Crystal record: TaPtAl (Imma)

This crystal was built from TiCuAl (Imma; itself a constructed crystal) by replacing Ti by Ta, then replacing Cu by Ag, then replacing Ag by Pt.

Method
Structure relaxed by r2SCAN in our DFT code. Relaxed separately: the hybrid HSE06 (our DFT code), PBEsol (our DFT code) and the machine-learned potential PET-OMat-S.

Computing times, on virtual CPUs of a shared AMD EPYC server
Method | k-points | One run
r2SCAN (our DFT code) | 10×10×10 | 84 s on 1 CPU
r2SCAN (VASP) | 10×10×10 | not given
PBEsol (our DFT code) | 10×10×10 | 46 s on 1 CPU
r2SCAN+rVV10 (our DFT code) | 10×10×10 | 92 s on 2 CPUs
HSE06 (our DFT code) | 8×8×8 | 95 s on 6 CPUs
HSEsol (our DFT code) | 8×8×8 | 37 s on 6 CPUs
PET-OMat-S | n/a | under 1 s on 1 CPU
One run is the wall time to compute the 6-atom cell from scratch, at fixed geometry with those k-points, plus any analysis of its bands, orbitals and charges, which differs between methods.

HSE06 tends to make a metal's bands too wide and its moments too large, so a GGA is often nearer to measurement. The density of states is a broadened average over interpolated bands, and can be 20% or more from the value at the Fermi level itself.

Structure
The crystal is orthorhombic, Imma (No. 74), with a = 5.081 Å, b = 5.200 Å, c = 7.050 Å. Its sites are Al 4d (1/4, 1/4, 3/4); Ta 4e (0, 1/4, 0.122); Pt 4b (0, 0, 1/2).

Properties
Property | r2SCAN | HSE06 | PBEsol | PET-OMat-S
Formation energy (eV/atom) | −0.738 | −0.805 | −0.681 | −0.644
Volume per atom (Å³) | 15.52 | 15.45 | 15.36 | 15.80
Bulk modulus (GPa) | n/a | n/a | 228 | 200
Density of states at E_F (states/eV per atom) | 0.52 | 0.43 | 0.56 | n/a
Shear modulus (GPa) | n/a | n/a | 130 | 101
Debye temperature from elasticity (K) | n/a | n/a | 398 | 353
Highest phonon at Γ (cm⁻¹) | 518 | 518 | 519 | 499

It has no band gap in r2SCAN, and the states at the Fermi level are mainly Ta d. It has none in HSE06 or HSEsol either. The force field EAM disagrees on the shear modulus, giving 36 GPa.

Stability
At 0 K, r2SCAN finds no imaginary vibration at the zone centre.